SrLaAg2Si2 (P-3m1)

SrLaAg2Si2 was derived from SrLaAg2Ge2 (P-3m1; itself a constructed crystal) by replacing Ge by Si.

How was it computed?
We optimised the atoms and lattice with plane-wave r2SCAN, keeping the symmetry. For comparison we relaxed it with the hybrid HSE06.

Computing times, on virtual CPUs of a shared AMD EPYC server
Method | k-points | One run
r2SCAN | 10×10×5 | 59 s on 1 CPU
r2SCAN+SOC | 10×10×5 | 1.7 min on 1 CPU
HISS+SOC | 8×8×4 | 1.9 min on 16 CPUs
HSE06 | 8×8×4 | 57 s on 4 CPUs
One run is the wall time to compute the 6-atom cell from scratch, at fixed geometry with those k-points, plus any analysis of its bands, orbitals and charges, which differs between methods.

The plasma energy is the unscreened one, from the bands' slopes on the Fermi surface, which was sampled on a fine grid of its own, and not on the k-mesh. It is not the plasmon's energy, which is shifted by transitions between bands. Among metals that have been measured, Drude fits to optical data mostly come within 10% of such values for simple and noble metals. They are up to about 40% lower for transition metals and their compounds, and lower still for strongly correlated ones. The mean over directions is a root mean square, and can be far from the value in any one direction: here the values in the basal plane and along c differ by a factor of up to 5.8. In so anisotropic a metal, the value for the direction that conducts least is rough, and can be off twofold or more. The product ρλ of resistivity and mean free path follows from the Fermi surface alone, which was sampled on a fine grid of its own, and not on the k-mesh. It assumes one mean free path λ for all electrons, and gives neither ρ nor λ by itself. The smaller it is, the less resistivity a thin film's or wire's surfaces add. As a guide to real films it is rough: among metals that have been measured, fits to resistivity against thickness match it for some, and are larger for most, at times tenfold. The mean over directions is a harmonic one, and can be far from the value in any one direction: here the values in the basal plane and along c differ more than tenfold. HSE06 tends to make a metal's bands too wide and its moments too large, so a GGA is often nearer to measurement.

Where are the atoms?
{"space_group": "P-3m1 (No. 164)", "abc_angstrom": [4.402, 4.402, 8.732], "angles": [90, 90, 120], "sites": [["Si", "2d", 0.6667, 0.3333, 0.2656], ["Sr", "1a", 0, 0, 0], ["Ag", "2d", 0.3333, 0.6667, 0.252], ["La", "1b", 0, 0, 0.5]]}

What is known of its stability?
At 0 K, PBEsol in a DFT program finds no imaginary vibration in a supercell of 108 atoms.

What does the calculation predict?
Method | Formation energy (eV/atom) | Volume per atom (Å³) | Drude plasma energy (mean over directions), in eV | Resistivity times mean free path, ρλ (mean over directions), in 10⁻¹⁶ Ω m²
r2SCAN | −0.512 | 24.42 | 3.24 | 27.1
HSE06 | −0.474 | 24.47 | n/a | n/a

It has no band gap in r2SCAN. It has none in HISS+SOC or HSE06 either.